Relaxed structures: P42/mnm TaO2(100) on Cmc21 Si2N2O(010)

3 cells of TaO2(100) on 1 of Si2N2O(010), with [010] along [001]; the film is strained by +3.7% and −2.0% in the plane and −1.4% along its normal. The learned potential PET-MAD placed the film on the substrate, for up to three pairs of terminations. DFT then relaxed up to 6 Å on each side of the interface, with the rest of the substrate held and the rest of the film rigid, and the same atoms of each slab alone.

The interface (28 N, 44 O, 28 Si and 15 Ta atoms), relaxed in r2SCAN+rVV10:
115
Lattice="4.8488 0 0 0 8.8743 0 0 0 44.8" pbc="T T F"
N 3.146 2.575 7.066
O 0.42 4.437 7.05
N 3.148 6.303 7.061
Si 4.65 2.983 7.422
Si 4.651 5.891 7.421
O 2.526 0.001 7.958
Si 2.441 1.605 8.229
Si 2.442 7.27 8.228
N 0.771 2.058 8.446
N 0.772 6.817 8.444
N 3.169 1.896 9.813
N 3.17 6.978 9.813
Si 4.847 1.571 9.941
Si 4.848 7.303 9.939
O 0.305 0 10.183
O 2.665 4.436 10.684
Si 2.427 2.857 11.027
Si 2.427 6.016 11.027
N 0.75 2.496 11.183
N 0.751 6.38 11.184
N 3.174 2.507 12.544
N 3.174 6.367 12.544
Si 4.848 2.869 12.692
Si 4.848 6.005 12.692
O 0.255 4.437 13.032
O 2.679 0 13.436
Si 2.423 1.568 13.776
Si 2.423 7.306 13.776
N 0.749 1.93 13.924
N 0.749 6.944 13.924
N 3.174 1.93 15.289
N 3.174 6.944 15.289
Si 4.848 1.568 15.436
Si 4.848 7.306 15.436
O 0.255 0 15.777
O 2.679 4.437 16.181
Si 2.423 2.869 16.521
Si 2.423 6.005 16.521
N 0.749 2.507 16.669
N 0.749 6.367 16.669
N 3.174 2.507 18.034
N 3.174 6.367 18.034
Si 4.848 2.869 18.181
Si 4.848 6.005 18.181
O 0.255 4.437 18.522
O 2.679 0 18.925
Si 2.423 1.568 19.266
Si 2.423 7.306 19.266
N 0.749 1.93 19.413
N 0.749 6.944 19.413
N 3.208 1.959 20.761
N 3.146 6.913 20.78
Si 0.02 1.564 20.929
Si 4.814 7.311 20.912
O 0.21 8.869 21.228
O 2.615 4.423 21.753
Si 2.479 2.825 22.045
Si 2.352 6.005 22.024
N 0.835 2.383 22.203
N 0.704 6.464 22.199
N 3.298 2.356 23.516
N 3.064 6.413 23.542
Si 0.085 2.862 23.677
O 0.172 4.455 23.695
Si 4.728 6.023 23.663
O 2.043 8.858 24.277
Si 2.456 1.494 24.735
Si 2.15 7.293 24.711
N 0.995 2.347 25.069
N 0.591 6.685 25.1
O 3.502 1.283 26.004
O 3.82 4.172 26.095
O 3.024 7.238 26.08
Ta 0.181 2.838 26.853
Ta 4.487 5.885 26.862
Ta 4.296 8.528 27.04
O 0.886 1.004 27.541
O 1.022 4.532 27.501
O 0.758 7.258 27.927
O 3.648 2.665 28.274
O 3.22 5.82 28.405
O 3.169 8.558 28.499
Ta 2.162 1.46 29.031
Ta 2.249 4.03 29.03
Ta 1.895 7.125 29.517
O 1.164 5.402 30.131
O 1.172 0.012 30.155
O 1.127 2.754 30.203
O 3.547 4.2 30.644
O 3.549 1.28 30.652
O 3.341 7.197 30.81
Ta 4.617 2.742 31.578
Ta 4.617 5.7 31.578
Ta 4.617 8.658 31.578
O 0.812 1.263 32.581
O 0.812 4.221 32.581
O 0.812 7.179 32.581
O 3.276 2.738 33.063
O 3.276 5.696 33.063
O 3.276 8.654 33.063
Ta 2.163 1.26 34.023
Ta 2.163 4.218 34.023
Ta 2.163 7.176 34.023
O 1.007 2.74 35.002
O 1.007 5.699 35.002
O 1.007 8.657 35.002
O 3.291 1.268 35.712
O 3.291 4.226 35.712
O 3.291 7.184 35.712
Ta 4.546 2.749 36.378
Ta 4.546 5.707 36.378
Ta 4.546 8.665 36.378
O 0.151 1.268 37.556
O 0.151 4.226 37.556
O 0.151 7.184 37.556

The strained slab of P42/mnm TaO2(100) alone (30 O and 15 Ta atoms), relaxed in r2SCAN+rVV10:
45
Lattice="4.8488 0 0 0 8.8743 0 0 0 25.6" pbc="T T F"
O 3.984 4.428 6.991
O 4.061 1.413 7.088
O 4.067 7.445 7.085
Ta 4.375 2.939 8.147
Ta 4.376 5.919 8.146
Ta 0.189 8.866 8.2
O 1.01 1.776 8.741
O 1.006 7.083 8.747
O 0.728 4.431 8.963
O 3.657 8.867 9.428
O 3.135 3.033 9.53
O 3.135 5.828 9.528
Ta 2.195 1.27 10.318
Ta 2.196 7.589 10.319
Ta 1.796 4.429 10.721
O 1.082 2.691 11.307
O 1.084 6.168 11.309
O 1.067 8.866 11.433
O 3.501 1.458 11.842
O 3.502 7.399 11.841
O 3.281 4.429 11.944
Ta 4.561 2.95 12.815
Ta 4.561 5.908 12.815
Ta 4.561 8.866 12.815
O 0.757 1.471 13.817
O 0.757 4.429 13.817
O 0.757 7.387 13.817
O 3.221 2.946 14.299
O 3.221 5.904 14.299
O 3.221 8.862 14.299
Ta 2.108 1.468 15.259
Ta 2.108 4.426 15.259
Ta 2.108 7.384 15.259
O 0.952 2.948 16.238
O 0.952 5.906 16.238
O 0.952 8.864 16.238
O 3.236 1.475 16.948
O 3.236 4.434 16.948
O 3.236 7.392 16.948
Ta 4.491 2.957 17.614
Ta 4.491 5.915 17.614
Ta 4.491 8.873 17.614
O 0.096 1.476 18.791
O 0.096 4.434 18.791
O 0.096 7.392 18.791

The interface (28 N, 44 O, 28 Si and 15 Ta atoms), relaxed in r2SCAN+rVV10:
115
Lattice="4.8488 0 0 0 8.8743 0 0 0 44.8" pbc="T T F"
O 2.941 0.002 6.829
N 0.738 1.727 7.373
N 0.739 7.149 7.373
Si 2.283 1.341 7.503
Si 2.285 7.535 7.5
N 3.2 1.956 8.746
N 3.2 6.92 8.745
Si 0.031 1.547 8.881
Si 0.031 7.331 8.881
O 0.117 0.002 9.441
O 2.716 4.438 9.633
Si 2.417 2.892 9.987
Si 2.416 5.984 9.987
N 0.75 2.534 10.114
N 0.75 6.344 10.115
N 3.174 2.513 11.485
N 3.175 6.363 11.484
Si 0 2.872 11.628
Si 0 6.002 11.629
O 0.246 4.437 11.986
O 2.679 0 12.37
Si 2.423 1.568 12.71
Si 2.423 7.306 12.71
N 0.749 1.93 12.858
N 0.749 6.944 12.858
N 3.174 1.93 14.223
N 3.174 6.944 14.223
Si 4.848 1.568 14.37
Si 4.848 7.306 14.37
O 0.255 0 14.711
O 2.679 4.437 15.114
Si 2.423 2.869 15.455
Si 2.423 6.005 15.455
N 0.749 2.507 15.602
N 0.749 6.367 15.602
N 3.174 2.507 16.967
N 3.174 6.367 16.967
Si 4.848 2.869 17.115
Si 4.848 6.005 17.115
O 0.255 4.437 17.455
O 2.679 0 17.859
Si 2.423 1.568 18.199
Si 2.423 7.306 18.199
N 0.749 1.93 18.347
N 0.749 6.944 18.347
N 3.174 1.93 19.712
N 3.174 6.944 19.712
Si 4.848 1.568 19.859
Si 4.848 7.306 19.859
O 0.256 0 20.204
O 2.7 4.434 20.659
Si 2.432 2.856 20.961
Si 2.422 6.011 20.952
N 0.754 2.509 21.091
N 0.743 6.353 21.081
N 3.199 2.45 22.458
N 3.176 6.419 22.453
Si 0.013 2.865 22.61
Si 4.841 6.003 22.594
O 0.245 4.438 22.937
O 2.622 0.001 23.648
Si 2.475 1.644 23.798
N 0.781 1.934 23.849
N 0.741 6.961 23.817
Si 2.437 7.237 23.78
N 3.308 2.304 25.212
N 3.236 6.604 25.214
Si 4.81 1.515 25.29
Si 4.755 7.345 25.25
O 4.246 8.873 25.565
O 1.565 4.427 26.238
O 1.139 1.508 26.425
O 0.995 7.259 26.439
Ta 2.473 2.989 26.982
Ta 2.481 6.029 27.08
Ta 2.315 8.729 27.28
O 3.628 4.42 27.836
O 3.532 1.411 27.999
O 3.592 7.419 28.139
O 1.239 2.878 28.541
O 1.184 5.889 28.623
O 1.087 8.785 28.724
Ta 0.025 1.586 29.533
Ta 0.071 4.306 29.507
Ta 0.025 7.189 29.64
O 3.756 2.912 30.531
O 3.776 5.788 30.509
O 3.895 8.825 30.502
O 1.393 1.406 31.021
O 1.377 4.391 31.03
O 1.375 7.381 31.064
Ta 2.442 2.909 32.01
Ta 2.442 5.868 32.01
Ta 2.442 8.826 32.01
O 3.486 1.431 33.013
O 3.486 4.389 33.013
O 3.486 7.347 33.013
O 1.101 2.906 33.495
O 1.101 5.864 33.495
O 1.101 8.822 33.495
Ta 4.837 1.428 34.455
Ta 4.837 4.386 34.455
Ta 4.837 7.344 34.455
O 3.681 2.908 35.433
O 3.681 5.866 35.433
O 3.681 8.824 35.433
O 1.117 1.435 36.144
O 1.117 4.393 36.144
O 1.117 7.351 36.144
Ta 2.371 2.917 36.81
Ta 2.371 5.875 36.81
Ta 2.371 8.833 36.81
O 2.825 1.436 37.987
O 2.825 4.394 37.987
O 2.825 7.352 37.987
